Relaxed structures: Fm-3m VH2(110) on Ama2 Sr2GeSe4(010)

6 cells of VH2(110) on 1 of Sr2GeSe4(010), with [1-1-1] along [001]; the film is strained by +2.7% and +0.5% in the plane and −0.9% along its normal. The learned potential PET-MAD placed the film on the substrate, for up to three pairs of terminations. DFT then relaxed up to 6 Å on each side of the interface, with the rest of the substrate held and the rest of the film rigid, and the same atoms of each slab alone.

The interface (8 Ge, 84 H, 32 Se, 16 Sr and 42 V atoms), relaxed in r2SCAN+rVV10:
182
Lattice="7.4389 0 0 0 10.2944 0 0 0 44.8" pbc="T T F"
Sr 0.286 0.104 7.248
Se 1.189 7.544 7.323
Se 5.981 2.559 7.365
Sr 3.903 7.481 8.764
Se 2.708 0.74 8.91
Se 2.924 4.494 8.863
Ge 4.27 2.562 8.959
Ge 0.185 7.567 9.481
Se 6.202 9.454 9.582
Se 6.27 5.707 9.732
Sr 0.462 3.074 9.896
Se 5.234 2.413 11.127
Se 1.916 7.646 11.129
Sr 3.89 5.057 11.937
Sr 3.647 10.262 11.896
Se 1.979 2.574 12.632
Se 5.119 7.721 12.694
Sr 0.406 7.721 13.911
Se 6.375 0.625 14.196
Se 6.375 4.522 14.196
Ge 0.275 2.574 14.279
Ge 3.994 7.721 14.791
Se 2.655 5.773 14.875
Se 2.655 9.669 14.875
Sr 4.126 2.574 15.159
Se 1.399 2.574 16.376
Se 5.699 7.721 16.439
Sr 0.002 0 17.175
Sr 0.002 5.147 17.175
Se 5.699 2.574 17.912
Se 1.399 7.721 17.974
Sr 4.126 7.721 19.191
Se 2.655 0.625 19.476
Se 2.655 4.522 19.476
Ge 3.994 2.574 19.559
Ge 0.275 7.721 20.071
Se 6.375 5.773 20.155
Se 6.375 9.669 20.155
Sr 0.406 2.574 20.439
Se 5.119 2.574 21.656
Se 1.979 7.721 21.718
Sr 3.854 0.001 22.398
Sr 3.615 5.008 22.56
Se 1.909 2.354 23.209
Se 4.987 7.621 23.32
Sr 0.357 8.548 24.293
Se 6.226 4.4 24.471
Se 6.007 0.626 24.626
Ge 0.045 2.437 24.683
Ge 4.206 7.686 25.589
Se 3.108 5.593 26.135
Sr 4.135 2.559 26.228
Se 2.789 9.548 26.158
Se 1.168 2.34 26.785
Se 6.257 7.787 26.783
Sr 0.265 5.188 26.941
H 5.905 2.505 27.975
H 5.298 4.997 28.436
H 3.681 1.535 28.476
H 3.041 3.521 28.601
H 3.928 6.977 28.608
H 4.993 9.883 28.62
H 7.123 0.9 28.669
V 3.527 5.261 28.831
H 2.54 8.388 28.827
H 1.345 10.101 28.76
V 3.182 10.098 28.843
H 1.647 5.081 28.864
H 0.104 6.682 28.873
V 7.394 2.597 28.992
V 5.655 6.708 28.991
H 6.363 8.362 29.098
V 5.321 1.277 29.16
V 0.75 8.414 29.256
H 1.361 2.411 30.137
V 3.209 2.453 30.126
H 0.055 4.093 30.098
V 0.684 0.691 30.21
H 2.549 0.734 30.223
H 3.845 4.199 30.229
V 5.66 4.218 30.169
V 3.241 7.524 30.249
H 4.974 2.564 30.276
V 0.768 5.788 30.27
H 2.614 5.845 30.263
H 6.363 5.847 30.349
H 3.795 9.254 30.272
H 6.313 0.582 30.43
H 1.476 7.393 30.42
H 5.019 7.574 30.358
V 5.6 9.255 30.361
H 7.383 9.386 30.409
H 0.077 1.563 31.714
H 3.801 1.614 31.692
V 5.66 1.617 31.721
V 0.69 3.269 31.689
H 2.558 3.269 31.655
H 6.285 3.343 31.685
H 1.364 4.955 31.735
V 3.184 4.98 31.74
H 5.043 5 31.714
H 0.074 6.702 31.728
V 0.72 8.409 31.679
H 2.586 8.432 31.724
H 1.377 10.161 31.732
V 3.211 10.168 31.738
H 3.835 6.682 31.755
V 5.673 6.708 31.792
H 6.319 8.405 31.778
H 5.013 10.2 31.791
V 0.72 0.726 33.185
H 2.565 0.731 33.185
H 6.312 0.721 33.185
H 1.353 2.436 33.185
V 3.2 2.442 33.185
H 5.045 2.447 33.185
H 0.085 4.162 33.185
H 3.832 4.152 33.185
V 5.679 4.157 33.185
V 0.72 5.873 33.185
H 2.565 5.878 33.185
H 6.312 5.868 33.185
H 1.353 7.583 33.185
V 3.2 7.589 33.185
H 5.045 7.594 33.185
H 0.085 9.31 33.185
H 3.832 9.299 33.185
V 5.679 9.305 33.185
H 0.092 1.569 34.63
H 3.821 1.588 34.629
V 5.659 1.57 34.624
V 0.7 3.285 34.624
H 2.572 3.284 34.63
H 6.301 3.304 34.629
H 1.341 5.02 34.629
V 3.18 5.001 34.624
H 5.051 5 34.63
H 0.092 6.716 34.63
H 3.821 6.735 34.629
V 5.659 6.717 34.624
V 0.7 8.432 34.624
H 2.572 8.432 34.63
H 6.301 8.451 34.629
V 3.18 10.148 34.624
H 5.051 10.147 34.63
H 1.341 10.167 34.629
H 6.408 0.632 35.983
H 2.512 0.828 36.003
H 1.449 2.348 35.983
H 4.991 2.544 36.003
H 3.928 4.063 35.983
H 0.032 4.26 36.003
H 6.408 5.779 35.983
H 2.512 5.975 36.003
H 1.449 7.495 35.983
H 4.991 7.691 36.003
H 3.928 9.21 35.983
H 0.032 9.407 36.003
V 0.747 0.739 36.172
V 3.227 2.455 36.172
V 5.706 4.171 36.172
V 0.747 5.887 36.172
V 3.227 7.602 36.172
V 5.706 9.318 36.172
V 5.448 1.391 37.164
V 0.489 3.107 37.164
V 2.968 4.823 37.164
V 5.448 6.538 37.164
V 0.489 8.254 37.164
V 2.968 9.97 37.164
H 3.696 1.437 37.629
H 7.355 1.457 37.641
H 2.395 3.173 37.641
H 6.176 3.153 37.629
H 1.216 4.869 37.629
H 4.875 4.888 37.641
H 3.696 6.584 37.629
H 7.355 6.604 37.641
H 2.395 8.32 37.641
H 6.176 8.3 37.629
H 1.216 10.016 37.629
H 4.875 10.036 37.641

The strained slab of Fm-3m VH2(110) alone (84 H and 42 V atoms), relaxed in r2SCAN+rVV10:
126
Lattice="7.4389 0 0 0 10.2944 0 0 0 22.4" pbc="T T F"
H 3.91 1.52 6.745
H 0.111 1.577 6.723
H 6.39 3.236 6.745
H 2.59 3.293 6.722
H 1.431 4.952 6.745
H 5.07 5.009 6.722
H 0.11 6.724 6.72
H 3.91 6.668 6.745
H 2.59 8.439 6.722
H 6.389 8.383 6.744
H 1.43 10.098 6.745
H 5.07 10.156 6.722
V 5.726 1.543 7.165
V 0.767 3.259 7.165
V 3.247 4.976 7.165
V 5.727 6.691 7.164
V 0.767 8.405 7.164
V 3.247 10.121 7.165
V 0.78 0.716 8.21
V 3.259 2.431 8.21
V 5.739 4.148 8.21
V 0.779 5.864 8.21
V 3.26 7.579 8.21
V 5.74 9.294 8.21
H 6.449 0.612 8.38
H 2.554 0.809 8.361
H 1.489 2.328 8.38
H 5.033 2.525 8.361
H 3.968 4.044 8.38
H 0.073 4.241 8.361
H 6.448 5.761 8.38
H 2.553 5.957 8.361
H 1.489 7.477 8.38
H 5.034 7.671 8.361
H 3.969 9.192 8.38
H 0.074 9.387 8.361
H 0.149 1.568 9.73
H 3.882 1.587 9.732
V 5.734 1.576 9.705
V 0.774 3.291 9.705
H 2.628 3.283 9.73
H 6.362 3.302 9.731
H 1.403 5.018 9.731
V 3.254 5.007 9.704
H 5.108 4.999 9.73
H 0.148 6.715 9.73
H 3.882 6.734 9.731
V 5.734 6.723 9.706
V 0.774 8.439 9.706
H 2.628 8.43 9.73
H 6.362 8.449 9.732
H 5.108 10.146 9.73
H 1.403 10.165 9.732
V 3.254 10.154 9.705
V 0.781 0.724 11.199
H 2.626 0.73 11.2
H 6.372 0.719 11.2
H 1.413 2.435 11.2
V 3.26 2.44 11.199
H 5.105 2.445 11.2
H 0.146 4.161 11.2
H 3.893 4.151 11.2
V 5.74 4.156 11.199
V 0.781 5.872 11.199
H 2.626 5.877 11.2
H 6.372 5.866 11.2
H 1.413 7.582 11.2
V 3.26 7.587 11.199
H 5.105 7.592 11.2
H 0.146 9.308 11.2
H 3.893 9.298 11.2
V 5.74 9.303 11.199
H 0.153 1.567 12.645
H 3.882 1.587 12.644
V 5.72 1.568 12.639
V 0.761 3.284 12.639
H 2.632 3.283 12.645
H 6.361 3.302 12.644
H 1.402 5.018 12.644
V 3.24 5 12.639
H 5.112 4.999 12.645
H 0.153 6.714 12.645
H 3.882 6.734 12.644
V 5.72 6.715 12.639
V 0.761 8.431 12.639
H 2.632 8.43 12.645
H 6.361 8.45 12.644
V 3.24 10.147 12.639
H 5.112 10.146 12.645
H 1.402 10.165 12.644
H 6.469 0.63 13.998
H 2.572 0.827 14.018
H 1.509 2.346 13.998
H 5.052 2.542 14.018
H 3.989 4.062 13.998
H 0.092 4.258 14.018
H 6.469 5.777 13.998
H 2.572 5.974 14.018
H 1.509 7.493 13.998
H 5.052 7.69 14.018
H 3.989 9.209 13.998
H 0.092 9.405 14.018
V 0.808 0.738 14.187
V 3.287 2.454 14.187
V 5.767 4.169 14.187
V 0.808 5.885 14.187
V 3.287 7.601 14.187
V 5.767 9.316 14.187
V 5.508 1.39 15.179
V 0.549 3.106 15.179
V 3.029 4.821 15.179
V 5.508 6.537 15.179
V 0.549 8.253 15.179
V 3.029 9.968 15.179
H 3.757 1.436 15.644
H 6.236 3.152 15.644
H 1.277 4.867 15.644
H 3.757 6.583 15.644
H 6.236 8.299 15.644
H 1.277 10.014 15.644
H 7.415 1.455 15.655
H 2.456 3.171 15.655
H 4.936 4.887 15.655
H 7.415 6.603 15.655
H 2.456 8.318 15.655
H 4.936 10.034 15.655
